Relaxed surfaces of HfScVMo3C6 (P-6c2)

Miller indices refer to the conventional cell with roughly a = 5.3 Å, c = 10.4 Å. A slab's termination, or an adsorbate's site, needn't be the most stable one. Unless it was free, the lattice is the bulk crystal's, which may come from another functional.

A (11-22) slab (60 C, 10 Hf, 30 Mo, 10 Sc and 10 V atoms), relaxed in r2SCAN:
120
Lattice="9.1856 0 0 0 11.6828 0 0 0 27.3572" pbc="T T F"
C 1.54 5.814 7.601
C 7.278 5.963 7.788
C 0 9.447 8.347
C 6.153 2.689 8.633
C 0.094 2.605 8.707
C 2.991 2.607 8.7
Mo 7.627 4.242 8.677
Mo 1.536 4.289 8.663
Hf 9.171 7.054 8.692
Sc 7.703 1.055 8.793
Mo 4.578 4.065 8.761
Sc 3.079 6.885 8.815
C 9.155 10.816 8.821
Hf 4.592 1.056 8.944
V 1.591 1.319 9.061
C 3.054 11.099 9.085
V 6.25 6.771 9.153
C 6.081 11.104 9.155
Mo 1.668 9.645 9.548
Mo 7.474 9.663 9.516
Mo 4.6 9.713 9.562
C 0.054 4.936 9.962
C 3 4.932 9.983
C 6.137 4.927 9.968
C 4.648 7.662 10.223
C 1.538 7.595 10.288
C 7.611 7.632 10.27
Mo 6.144 2.948 10.923
Mo 9.149 2.911 10.936
C 1.531 1.443 11.039
Mo 3.094 2.941 10.953
C 4.665 1.403 11.104
C 7.621 1.381 11.082
V 1.524 5.709 11.189
Hf 4.57 5.694 11.336
Hf 0.003 11.485 11.285
V 6.167 0.004 11.361
Sc 7.703 5.669 11.362
Sc 3.067 11.551 11.359
C 4.659 9.97 11.5
C 7.576 9.956 11.491
C 1.542 9.904 11.585
Mo 9.18 8.349 11.721
Mo 3.064 8.36 11.692
Mo 6.125 8.353 11.736
C 1.533 3.694 12.227
C 4.666 3.683 12.341
C 7.605 3.659 12.338
C 0.082 6.474 12.695
C 2.988 6.467 12.677
C 6.125 6.406 12.79
Mo 1.54 1.73 13.252
Mo 4.572 1.749 13.267
Mo 7.683 1.729 13.276
C 6.125 0.254 13.423
C 0.065 0.173 13.476
C 3.01 0.182 13.538
Hf 0.036 4.461 13.679
Sc 3.039 4.461 13.679
V 6.115 4.461 13.679
V 1.522 10.302 13.679
Hf 4.601 10.302 13.679
Sc 7.655 10.302 13.679
C 3.01 8.739 13.82
C 0.065 8.748 13.881
C 6.125 8.667 13.934
Mo 1.54 7.191 14.105
Mo 4.572 7.172 14.09
Mo 7.683 7.192 14.081
C 6.125 2.515 14.567
C 0.082 2.447 14.662
C 2.988 2.454 14.681
C 4.666 5.238 15.017
C 7.605 5.262 15.019
C 1.533 5.227 15.131
Mo 6.125 0.568 15.621
Mo 9.18 0.572 15.636
Mo 3.064 0.562 15.665
C 1.542 10.7 15.772
C 4.659 10.634 15.857
C 7.576 10.648 15.866
Hf 4.57 3.227 16.021
Sc 7.703 3.252 15.996
V 6.167 8.917 15.997
Sc 3.067 9.053 15.999
Hf 0.003 9.119 16.072
V 1.524 3.212 16.168
C 1.531 7.478 16.319
C 4.665 7.518 16.254
C 7.621 7.54 16.276
Mo 3.094 5.98 16.405
Mo 6.144 5.973 16.434
Mo 9.149 6.01 16.421
C 1.538 1.326 17.069
C 4.648 1.259 17.134
C 7.611 1.289 17.087
C 0.054 3.985 17.395
C 3 3.989 17.374
C 6.137 3.994 17.389
Mo 4.6 10.89 17.795
Mo 7.474 10.941 17.842
Mo 1.668 10.959 17.809
V 6.25 2.15 18.204
C 6.081 9.499 18.202
V 1.591 7.603 18.296
C 3.054 9.505 18.273
Hf 4.592 7.865 18.413
Sc 3.079 2.037 18.542
C 9.155 9.788 18.536
Mo 4.578 4.856 18.596
Sc 7.703 7.866 18.564
Hf 9.171 1.867 18.665
Mo 1.536 4.632 18.694
Mo 7.627 4.679 18.68
C 6.153 6.232 18.724
C 0.094 6.316 18.65
C 2.991 6.314 18.657
C 0 11.156 19.01
C 7.278 2.958 19.569
C 1.54 3.107 19.757

A (11-20) slab (48 C, 8 Hf, 24 Mo, 8 Sc and 8 V atoms), relaxed in r2SCAN:
96
Lattice="9.1856 0 0 0 10.4097 0 0 0 26.5414" pbc="T T F"
Mo 1.522 7.807 7.796
Mo 4.547 7.807 7.777
Mo 7.698 7.807 7.792
C 6.117 6.502 8.325
C 6.117 9.113 8.325
C 0.069 6.493 8.447
C 0.069 9.121 8.447
C 2.995 6.489 8.454
C 2.995 9.126 8.454
Sc 7.692 0.05 9.212
Sc 7.692 5.155 9.212
Hf 4.563 5.211 9.3
Hf 4.563 10.403 9.3
V 1.535 5.244 9.494
V 1.535 10.37 9.494
C 0.107 1.298 10.094
C 2.97 1.302 10.079
C 0.107 3.907 10.094
C 2.97 3.903 10.079
C 6.118 1.34 10.201
C 6.118 3.865 10.201
Mo 3.107 7.807 10.214
Mo 6.155 7.807 10.21
Mo 9.103 7.807 10.216
Mo 1.538 2.602 10.987
Mo 4.547 2.602 10.982
Mo 7.691 2.602 10.975
C 1.52 6.541 11.005
C 1.52 9.073 11.005
C 4.68 6.492 11.067
C 7.571 6.487 11.093
C 4.68 9.123 11.067
C 7.571 9.128 11.093
V 6.138 0.207 11.908
V 6.138 4.998 11.908
Sc 3.069 0.007 11.975
Hf 9.171 0.008 11.971
Sc 3.069 5.198 11.975
Hf 9.171 5.197 11.971
C 4.65 1.336 12.776
C 7.605 1.338 12.771
C 4.65 3.869 12.776
C 7.605 3.867 12.771
Mo 1.542 7.807 12.839
Mo 4.569 7.807 12.835
C 1.52 1.348 12.867
C 1.52 3.857 12.867
Mo 7.664 7.807 12.859
Mo 3.071 2.602 13.683
Mo 6.134 2.602 13.702
Mo 9.162 2.602 13.707
C 6.113 6.553 13.674
C 6.113 9.062 13.674
C 0.057 6.541 13.765
C 3.012 6.543 13.771
C 0.057 9.073 13.765
C 3.012 9.072 13.771
Hf 4.578 5.212 14.571
Sc 7.661 5.212 14.567
V 1.545 5.412 14.634
V 1.545 10.203 14.634
Hf 4.578 10.402 14.571
Sc 7.661 10.403 14.567
C 2.978 1.282 15.448
C 2.978 3.923 15.448
C 0.087 1.287 15.474
C 6.113 1.336 15.537
C 0.087 3.918 15.474
C 6.113 3.868 15.537
Mo 3.098 7.807 15.566
Mo 6.131 7.807 15.555
Mo 9.14 7.807 15.559
Mo 1.562 2.602 16.331
Mo 4.51 2.602 16.325
Mo 7.7 2.602 16.327
C 1.525 6.545 16.34
C 1.525 9.07 16.34
C 4.699 6.503 16.448
C 4.699 9.111 16.448
C 7.563 6.507 16.462
C 7.563 9.108 16.462
V 6.128 0.039 17.047
V 6.128 5.166 17.047
Hf 9.156 0.006 17.241
Hf 9.156 5.198 17.241
Sc 3.099 5.255 17.329
Sc 3.099 10.36 17.329
C 4.662 1.288 18.094
C 7.588 1.284 18.087
C 4.662 3.917 18.094
C 7.588 3.921 18.087
C 1.524 1.297 18.216
C 1.524 3.908 18.216
Mo 3.105 2.602 18.749
Mo 6.115 2.602 18.745
Mo 9.14 2.602 18.764

A (11-23) slab (60 C, 10 Hf, 30 Mo, 10 Sc and 10 V atoms), relaxed in r2SCAN with the first 45 atoms held:
120
Lattice="9.1856 0 0 4.5928 13.1013 0 0 0 24.9913" pbc="T T F"
C 3.001 0.962 10.527
C 9.251 0.957 10.533
C 6.12 0.893 10.617
V 1.531 2.525 10.66
Hf 4.593 2.525 10.66
Sc 7.655 2.525 10.66
C 6.12 4.158 10.704
C 3.001 4.089 10.793
C 9.251 4.094 10.788
Mo 4.567 5.663 10.84
Mo 10.725 5.682 10.816
Mo 7.672 5.654 10.852
C 9.251 10.416 11.087
C 12.187 10.42 11.081
C 6.12 10.352 11.171
Sc 3.062 8.271 11.714
V 6.124 8.271 11.714
Hf 9.186 8.271 11.714
C 3.001 6.122 12.347
C 9.251 6.126 12.341
C 6.12 6.19 12.257
Mo 4.567 10.879 12.587
Mo 7.672 10.888 12.576
Mo 10.725 10.86 12.612
C 9.251 12.448 12.64
C 12.187 12.453 12.634
C 6.12 12.384 12.724
Sc 3.062 0.915 12.767
V 6.124 0.915 12.767
Hf 9.186 0.915 12.767
C 1.527 2.548 12.811
C 4.658 2.484 12.895
C 7.594 2.479 12.9
Mo 6.132 4.072 12.923
Mo 9.159 4.053 12.947
Mo 3.08 4.044 12.959
C 4.658 8.806 13.194
C 7.594 8.81 13.188
C 10.712 8.742 13.278
Hf 4.593 6.661 13.821
Sc 7.655 6.661 13.821
V 10.717 6.661 13.821
C 4.658 4.516 14.448
C 10.712 4.58 14.364
C 7.594 4.512 14.454
Sc 12.269 11.325 7.5
Hf 9.153 11.389 7.581
V 6.122 11.495 7.847
C 6.115 9.665 7.966
C 12.191 9.196 8.17
C 9.293 9.333 8.153
C 1.525 2.481 8.434
C 4.631 2.466 8.39
C 7.625 2.463 8.366
Mo 3.043 1.106 8.517
Mo 6.124 1.072 8.527
Mo 9.201 1.098 8.526
Sc 3.087 4.208 8.48
C 10.689 5.815 8.498
Hf 9.168 4.185 8.582
C 4.7 5.737 8.609
C 7.576 5.729 8.614
V 6.124 4.228 8.752
Mo 3.089 7.316 8.833
Mo 6.139 7.258 8.796
Mo 9.156 7.297 8.805
C 10.706 11.91 8.942
C 4.604 12.021 8.934
C 7.636 12.026 8.946
V 10.688 9.714 9.467
Hf 4.584 9.846 9.625
Sc 7.654 9.837 9.619
C 10.711 7.77 10.178
C 4.663 7.721 10.251
C 7.59 7.714 10.254
Mo 12.239 12.445 10.441
Mo 6.129 12.448 10.516
Mo 9.187 12.445 10.468
Mo 6.133 9.325 14.685
Mo 9.143 9.296 14.677
Mo 12.281 9.301 14.663
C 4.634 10.844 14.79
C 7.606 10.844 14.776
C 10.716 10.764 14.832
V 6.139 12.285 14.766
Hf 9.182 12.383 14.835
Sc 12.248 12.392 14.829
C 2.96 0.799 14.923
C 9.282 0.81 14.934
C 6.121 0.914 14.868
Mo 7.679 2.441 15.032
Mo 1.531 2.484 15.003
Mo 4.565 2.455 15.02
C 3.057 7.187 15.301
C 9.234 7.188 15.287
C 6.134 7.286 15.25
V 6.157 4.685 15.785
Sc 3.021 4.946 16.102
Hf 9.144 4.984 16.193
C 3.064 2.761 16.536
C 6.122 2.924 16.484
C 9.185 2.814 16.571
Mo 10.744 7.611 16.666
Mo 4.729 7.718 16.712
Mo 7.595 7.766 16.692
V 10.71 10.597 16.78
Mo 3.032 0.805 16.893
Mo 6.134 0.794 16.895
Mo 9.222 0.813 16.885
C 12.211 9.248 16.931
C 6.126 9.252 16.927
C 9.255 9.253 16.907
Hf 4.575 10.823 16.974
Sc 7.684 10.825 17.072
C 6.116 12.514 17.109
C 9.208 12.595 17.115
C 12.251 12.594 17.131
C 7.251 5.678 17.325
C 10.713 5.954 17.471
C 6.077 6.271 17.477

A (11-21) slab (48 C, 8 Hf, 24 Mo, 8 Sc and 8 V atoms), relaxed in r2SCAN with the first 43 atoms held:
96
Lattice="9.1856 0 0 4.5928 10.7421 0 0 0 26.3427" pbc="T T F"
Mo 1.539 0.116 11.134
Mo 4.567 0.123 11.104
Mo 7.672 0.127 11.09
Hf 4.593 8.124 11.323
Sc 7.655 8.124 11.323
V 10.717 8.124 11.323
Mo 6.132 5.39 11.513
Mo 9.159 5.382 11.543
Mo 3.08 5.379 11.557
C 10.712 3.944 12.008
C 4.658 3.918 12.11
C 7.594 3.916 12.117
C 9.251 9.196 12.475
C 12.187 9.198 12.468
Sc 3.062 2.426 12.608
V 6.124 2.426 12.608
Hf 9.186 2.426 12.608
C 10.712 6.423 12.639
C 6.12 9.17 12.577
C 4.658 6.397 12.741
C 7.594 6.395 12.749
C 4.658 0.933 13.106
C 7.594 0.935 13.099
C 1.527 0.907 13.209
Mo 4.567 10.211 13.674
Mo 7.672 10.214 13.659
Mo 10.725 10.203 13.703
V 6.124 7.469 13.893
Hf 9.186 7.469 13.893
Sc 12.248 7.469 13.893
Mo 4.567 4.728 14.112
Mo 7.672 4.724 14.127
Mo 10.725 4.736 14.082
C 6.12 3.29 14.577
C 3.001 3.262 14.687
C 9.251 3.264 14.68
C 4.658 8.542 15.044
C 7.594 8.544 15.037
C 10.712 8.516 15.147
V 1.531 1.771 15.178
Hf 4.593 1.771 15.178
Sc 7.655 1.771 15.178
C 6.12 5.768 15.209
C 10.749 7.418 7.721
C 7.196 7.625 7.851
Hf 9.174 8.657 8.674
Sc 12.241 8.78 8.712
Mo 4.573 5.976 9.146
Mo 7.604 6.103 9.058
Mo 10.731 6.117 9.078
V 6.239 8.787 9.054
C 6.127 4.612 9.388
C 9.27 4.538 9.475
C 3.017 4.559 9.485
C 7.602 9.836 9.861
C 10.676 9.779 9.94
C 4.676 9.854 9.855
Sc 7.694 3.078 9.956
Hf 4.569 3.081 10.071
V 1.502 3.229 10.163
C 6.111 7.07 10.17
C 9.226 7.088 10.171
C 12.191 7.089 10.202
C 3.014 1.574 10.514
C 9.281 1.609 10.53
C 6.127 1.569 10.656
C 2.94 5.785 15.385
C 9.265 5.776 15.392
C 2.981 0.342 15.715
C 9.263 0.31 15.72
C 6.129 0.242 15.777
Mo 6.139 9.579 16.225
Mo 9.1 9.608 16.236
Mo 12.309 9.569 16.226
Mo 2.889 4.006 16.538
Mo 6.251 3.996 16.488
Mo 9.161 3.965 16.506
Sc 7.669 6.797 16.54
V 10.718 7.075 16.473
Hf 4.565 6.606 16.659
C 1.466 2.719 17.209
C 7.603 2.676 17.282
C 4.584 2.993 17.481
V 6.184 1.008 17.604
C 4.592 4.445 17.611
C 9.244 7.914 17.627
C 12.194 7.887 17.632
Hf 9.177 1.164 17.746
C 6.106 7.887 17.748
Sc 3.096 1.251 17.868
C 9.262 10.49 18.275
C 12.164 10.476 18.274
C 6.138 10.435 18.408
Mo 4.589 9.009 18.583
Mo 7.673 9.048 18.587
Mo 10.701 9.027 18.584
